Relaxed structures from a DFT study of interstitial O in amorphous In-Ga oxide (In:Ga = 3:1)

They can include metastable forms and reference structures, such as a clean host or a free molecule. Learned potentials proposed many of the starting structures, and made any amorphous part.

A periodic cell (Ga18In54O109, charge -2), relaxed in HSE06:
181
Lattice="13.2457 0 0 0 13.2457 0 0 0 13.2457" pbc="T T T"
O 5.58 11.89 0.009
O 10.061 4.92 0.086
O 8.233 6.91 0.05
In 3.772 8.282 0.146
O 1.851 11.379 0.197
In 13.021 11.359 0.203
O 3.502 0.244 0.402
O 6.511 1.245 0.355
Ga 7.25 8.422 0.404
In 12.121 5.099 0.501
In 12.871 1.773 0.626
O 11.416 10.053 0.769
O 6.507 3.805 1.012
O 3.481 6.185 1.023
In 8.149 5.142 1.077
O 11.9 13.198 1.062
In 9.773 0.43 1.22
O 3.684 3.272 1.159
O 9.052 2.432 1.476
O 0.976 5.179 1.471
In 5.296 13.158 1.643
In 12.197 8.201 1.66
In 9.374 10.166 1.771
O 1.206 1.258 1.892
O 12.189 3.378 1.91
O 1.009 8.476 1.867
O 8.604 12.116 1.859
In 2.133 12.592 1.861
Ga 7.242 2.323 1.989
In 4.81 4.914 2.12
O 3.984 8.796 2.1
O 7.427 9.064 2.095
O 11.79 6.212 2.297
O 0.294 11.546 2.412
O 6.605 6.024 2.463
In 2.067 6.85 2.62
In 2.841 2.313 2.754
O 10.303 8.43 2.768
O 9.356 4.951 2.941
O 6.678 0.862 3.018
O 5.654 11.555 2.981
O 3.662 0.45 3.058
Ga 0.155 4.41 3.108
Ga 4.472 10.187 3.12
In 10.4 3.014 3.204
In 11.993 12.667 3.244
O 10.462 0.889 3.283
Ga 10.288 6.553 3.375
O 2.903 11.18 3.408
In 1.098 9.925 3.53
O 10.65 11.08 3.484
O 7.169 3.287 3.706
O 4.366 3.423 3.74
O 3.626 5.947 3.701
In 7.539 12.207 3.695
O 1.556 3.337 3.973
In 6.985 8.422 3.966
O 12.614 8.702 4.032
O 0.806 5.885 4.053
In 7.531 5.263 4.178
O 8.638 7.143 4.332
Ga 10.989 9.482 4.259
O 12.279 3.551 4.385
O 7.833 10.273 4.555
O 2.099 8.455 4.703
O 5.089 9.305 4.699
In 5.696 2.208 4.764
In 3.461 12.713 4.927
O 12.554 0.347 5.041
O 11.063 6.288 5.148
In 3.934 7.468 5.11
In 3.019 4.378 5.224
O 6.031 6.848 5.227
O 9.833 2.89 5.298
O 5.384 0.225 5.401
In 0.44 2.122 5.403
In 13.183 7.073 5.415
O 0.773 11.019 5.354
O 8.513 12.776 5.618
O 2.194 0.926 5.694
O 10.245 9.224 5.887
In 10.514 0.863 5.957
In 11.468 4.271 6.098
O 8.078 5.299 6.25
O 2.853 6.087 6.347
In 9.492 7.26 6.264
O 4.322 3.166 6.422
In 8.675 10.662 6.363
O 3.459 11.301 6.472
O 6.799 2.377 6.617
In 1.833 9.631 6.557
In 6.849 0.147 6.814
O 1.56 3.417 6.793
In 5.066 10.044 6.812
In 0.151 12.398 6.75
O 12.094 2.252 6.88
Ga 6.733 6.443 6.912
O 0.179 8.4 6.924
In 8.64 3.334 7.045
O 12.9 5.552 7.108
O 3.725 8.492 7.089
O 11.289 12.366 7.058
O 6.701 11.124 7.323
O 7.697 7.948 7.363
In 2.821 1.9 7.62
O 9.444 1.48 7.75
Ga 5.731 3.625 7.719
O 5.441 5.535 7.799
O 10.38 4.304 7.86
Ga 0.933 4.567 8.09
O 1.222 10.919 8.121
O 1.236 0.32 8.163
In 3.616 6.611 8.188
O 10.346 7.409 8.167
In 12.018 8.679 8.337
O 9.344 10.353 8.271
O 4.124 0.465 8.405
In 2.963 12.04 8.521
Ga 10.658 11.588 8.608
O 7.459 3.908 8.708
O 6.83 0.145 8.815
In 11.23 2.384 8.809
O 4.774 2.847 9.035
In 11.452 5.712 9.03
O 4.45 10.474 9.047
O 2.338 5.256 9.117
O 12.007 10.498 9.214
O 12.812 4.061 9.337
In 8.644 8.415 9.269
In 6.355 11.418 9.58
O 1.921 2.541 9.692
O 12.621 7.264 9.716
O 10.111 12.892 9.74
In 8.487 0.959 9.818
O 4.473 7.576 9.839
Ga 5.161 1.155 9.88
O 1.8 8.956 9.998
Ga 8.355 4.658 10.126
O 9.599 2.698 10.182
O 7.753 6.569 10.157
Ga 3.612 9.179 10.195
In 0.614 10.722 10.249
In 0.92 0.685 10.279
O 12.18 1.274 10.251
O 7.471 9.818 10.326
In 3.528 3.902 10.35
O 10.095 5.301 10.534
O 2.194 12.186 10.54
O 5.068 12.705 10.811
O 9.985 8.527 10.936
O 6.778 1.527 10.954
In 5.92 6.694 11.071
In 0.405 3.6 11.187
O 7.778 12.318 11.236
O 5.16 4.825 11.346
In 0.548 7.639 11.336
Ga 11.142 13.055 11.277
O 4.342 2.146 11.453
O 12.851 12.336 11.536
Ga 8.607 10.704 11.57
O 10.393 11.15 11.741
O 13.023 9.584 11.845
O 7.976 4.073 11.88
O 3.855 9.785 11.9
In 9.835 6.721 12.021
O 2.312 4.087 12.077
O 0.18 5.596 12.137
Ga 11.163 9.431 12.128
O 1.003 1.676 12.232
In 9.929 3.083 12.207
In 3.611 11.83 12.243
Ga 6.437 13.173 12.184
In 6.139 3.103 12.251
O 10.092 0.913 12.434
O 2.256 7.259 12.373
O 12.04 3.214 12.515
O 5.745 7.868 12.768
In 2.912 2.102 12.912
O 11.543 7.594 12.939
Ga 2.029 5.564 13.149
O 8.476 9.726 13.115
